Relaxed structures from a DFT study of O on N's site in a stack of amorphous Ta2O5 between TiN(001) electrodes

They can include metastable forms and reference structures, such as a clean host or a free molecule. Learned potentials proposed many of the starting structures, and made any amorphous part.

A periodic cell (N64O101Ta40Ti65), relaxed in r2SCAN:
270
Lattice="10.79 0 0 0 10.79 0 -0.1678 -0.109 26.7477" pbc="T T T"
Ti 10.1 0.852 0.04
N 1.409 1.347 0.004
N 3.067 3.812 0.023
Ti 5.133 4.255 0.03
N 0.576 5.481 0.041
Ti 2.722 5.835 0.022
Ti 8.458 9.272 0.036
Ti 5.965 0.059 0.078
N 8.038 0.49 0.069
Ti 7.636 2.575 0.074
N 7.202 4.66 0.059
N 4.718 6.301 0.067
Ti 6.696 6.655 0.077
Ti 0.142 7.581 0.064
Ti 4.263 8.409 0.094
Ti 1.791 10.135 0.082
N 3.877 10.472 0.124
Ti 9.698 3.027 2.032
Ti 0.572 5.484 2.043
Ti 8.888 7.113 2.03
N 10.111 0.923 2.113
Ti 1.41 1.35 2.14
N 3.47 1.753 2.109
Ti 5.552 2.138 2.101
N 7.62 2.573 2.136
N 0.986 3.421 2.088
N 5.136 4.231 2.112
Ti 7.221 4.636 2.139
N 9.293 5.072 2.115
N 2.633 5.888 2.113
Ti 4.696 6.302 2.144
N 6.786 6.729 2.088
N 0.159 7.555 2.127
Ti 2.222 7.959 2.109
Ti 6.353 8.827 2.054
N 8.449 9.21 2.084
Ti 10.512 9.632 2.111
N 1.801 10.055 2.133
N 5.962 0.09 2.157
Ti 8.033 0.51 2.163
Ti 3.042 3.823 2.154
N 4.289 8.389 2.156
Ti 3.882 10.48 2.166
Ti 10.108 0.897 4.25
N 1.395 1.331 4.236
N 5.551 2.156 4.245
Ti 7.634 2.575 4.222
N 9.703 3.002 4.203
Ti 0.978 3.322 4.224
N 3.05 3.828 4.226
Ti 5.149 4.232 4.242
N 7.206 4.655 4.216
Ti 2.721 5.911 4.229
N 4.72 6.32 4.238
Ti 6.771 6.744 4.203
N 8.872 7.139 4.197
Ti 0.123 7.657 4.196
N 2.214 7.971 4.234
N 6.377 8.807 4.234
Ti 8.438 9.205 4.211
Ti 1.806 10.071 4.224
Ti 5.966 0.086 4.273
N 8.033 0.497 4.253
Ti 3.482 1.758 4.268
Ti 9.207 5.063 4.262
O 0.563 5.488 4.265
Ti 4.312 8.398 4.26
N 10.516 9.634 4.27
N 3.889 10.468 4.283
Ti 8.036 0.496 6.347
Ti 1.395 1.338 6.332
Ti 3.018 3.831 6.301
N 5.124 4.25 6.32
Ti 7.227 4.665 6.292
N 9.284 5.079 6.336
Ti 4.704 6.352 6.343
Ti 8.863 7.144 6.346
N 0.149 7.551 6.34
Ti 2.217 7.961 6.349
N 1.808 10.046 6.34
N 5.972 0.079 6.392
N 10.113 0.916 6.385
N 3.467 1.758 6.36
Ti 5.569 2.147 6.399
N 7.635 2.583 6.356
Ti 9.691 3.009 6.353
N 0.964 3.418 6.353
N 2.636 5.902 6.353
N 6.788 6.741 6.359
N 4.304 8.39 6.405
Ti 6.396 8.821 6.38
N 8.451 9.212 6.388
Ti 3.896 10.45 6.406
Ti 0.558 5.502 6.508
Ti 10.524 9.607 6.46
Ti 5.134 4.336 8.333
N 7.201 4.657 8.318
N 1.399 1.343 8.426
Ti 3.373 1.871 8.409
Ti 7.703 2.649 8.433
N 3.028 3.837 8.378
Ti 9.219 5.072 8.402
Ti 2.67 5.875 8.435
N 8.851 7.133 8.438
N 2.236 7.96 8.422
Ti 1.784 10.04 8.425
Ti 6.123 0.056 8.476
N 8.059 0.524 8.486
Ti 10.089 0.979 8.477
N 5.57 2.197 8.479
N 9.7 3 8.47
Ti 0.952 3.339 8.467
N 4.704 6.316 8.467
Ti 6.771 6.723 8.511
Ti 0.174 7.536 8.48
Ti 4.319 8.297 8.519
N 6.389 8.79 8.502
N 10.501 9.631 8.509
N 3.897 10.483 8.525
N 0.563 5.458 8.574
Ti 8.412 9.149 8.552
O 3.608 1.721 10.443
O 4.846 4.089 10.36
O 6.695 6.19 10.442
O 5.834 0.306 10.507
Ta 5.693 2.272 10.539
O 9.336 5.096 10.532
O 1.811 10.014 10.512
Ta 3.674 10.555 10.525
O 0.245 7.506 10.591
Ta 10.66 9.484 10.566
O 10.397 0.792 10.667
O 7.37 3.198 10.659
O 0.867 3.428 10.66
Ta 0.511 5.558 10.66
O 2.529 5.668 10.73
O 4.278 8.693 10.691
O 8.665 9.215 10.695
Ta 7.715 5.214 11.575
Ta 4.07 5.09 11.743
Ta 0.432 2.024 11.906
O 8.216 6.975 12.346
O 5.422 2.043 12.443
O 4.545 6.743 12.38
O 4.277 10.566 12.529
O 6.031 4.632 12.609
O 0.173 5.299 12.604
O 10.323 9.329 12.576
O 1.474 0.659 12.66
Ta 8.311 8.806 12.664
Ta 4.291 8.578 12.768
O 6.346 9.187 12.77
O 9.732 2.509 12.939
O 2.419 8.788 12.972
O 8.012 0.155 13.132
O 3.381 4.075 13.084
Ta 6.057 0.468 13.24
O 8.366 4.565 13.543
O 1.222 3.139 13.602
Ta 1.086 9.908 13.876
Ta 10.388 4.251 14.058
O 7.091 2.218 14.256
Ta 6.595 4.178 14.431
O 8.677 8.526 14.528
O 10.37 0.251 14.564
O 4.461 8.196 14.621
Ta 8.799 1.222 14.693
Ta 2.698 3.819 14.912
O 6.103 6.01 14.887
O 0.513 8.403 14.947
O 5.515 0.064 14.957
O 9.958 5.931 15.053
O 4.906 3.61 15.271
O 3.346 5.615 15.337
O 2.11 10.521 15.335
O 9.495 2.919 15.501
O 0.936 4.258 15.663
Ta 9.837 7.595 15.758
O 2.879 2.194 15.855
Ta 4.686 6.835 15.914
O 7.886 0.269 15.983
O 7.166 4.153 16.421
Ta 6.072 10.594 16.825
Ta 2.162 0.776 16.942
O 0.505 1.593 16.948
O 8.114 7.365 16.851
O 5.445 8.732 16.978
O 5.787 1.701 17.209
Ta 10.361 3.347 17.314
Ta 5.52 3.509 17.328
O 3.337 7.348 17.288
O 5.663 5.851 17.432
O 9.274 4.951 17.532
O -0.053 7.761 17.532
O 4.089 10.698 17.465
Ta 7.612 5.856 17.713
O 3.685 3.847 17.768
O 1.876 9.745 17.894
Ta 3.676 8.888 18.227
O 1.004 4.042 18.271
O 10.074 10.229 18.442
O 7.224 10.443 18.359
O 9.509 2.635 18.792
O 2.328 1.563 18.857
Ta 0.447 8.778 19.034
O 6.098 3.694 19.11
Ta 2.565 3.733 19.292
O 7.792 6.388 19.524
O 2.429 8.173 19.727
O 4.964 8.913 19.653
Ta 8.594 10.333 19.662
O 2.732 5.407 19.99
O 9.415 8.556 19.994
O 0.361 7.076 20.277
O 6.02 1.055 20.376
O 1.035 10.358 20.366
O 3.841 2.819 20.503
O 9.741 4.82 20.529
Ta 2.12 0.959 20.723
O 9.229 0.961 20.72
Ta 9.292 6.625 20.709
O 1.211 2.95 20.802
Ta 9.422 2.903 20.778
O 7.364 9.582 20.939
Ta 5.722 2.885 20.954
Ta 5.535 10.084 21.003
O 3.66 0.035 21.121
O 7.678 3.154 21.125
Ta 2.175 6.846 21.237
O 5.602 4.524 22.071
O 3.82 6.506 22.113
O 1.113 5.424 22.228
O 8.884 6.82 22.488
O 1.503 1.325 22.617
O 9.989 2.993 22.639
O 5.515 1.969 22.681
O 1.847 8.062 22.678
O 5.449 9.24 22.675
O 10.345 9.817 22.747
Ta 1.352 3.648 22.791
O 3.117 3.912 23.035
Ta 4.637 5.352 23.434
Ta 0.467 0.115 23.724
O 5.851 6.694 24.187
Ta 5.388 1.915 24.543
Ta 9.031 6.95 24.487
O 7.875 8.538 24.463
Ta 5.901 8.768 24.483
Ta 9.335 3.025 24.625
O 0.677 3.419 24.605
O 9.018 5 24.58
O 2.841 6.041 24.644
Ta 2.119 7.807 24.568
O 9.926 1.054 24.703
O 7.498 2.479 24.686
O 5.108 3.95 24.747
O 0.06 7.395 24.67
O 5.86 -0.031 24.765
O 3.577 1.596 24.778
O 3.964 8.461 24.761
O 1.614 9.811 24.766
N 8.682 7.044 26.605
N 6.167 8.664 26.635
Ti 3.264 1.623 26.685
N 5.401 2.031 26.73
N 9.538 2.896 26.666
Ti 0.905 3.324 26.711
Ti 9.087 4.973 26.727
N 2.048 7.861 26.707
N 10.334 9.533 26.74
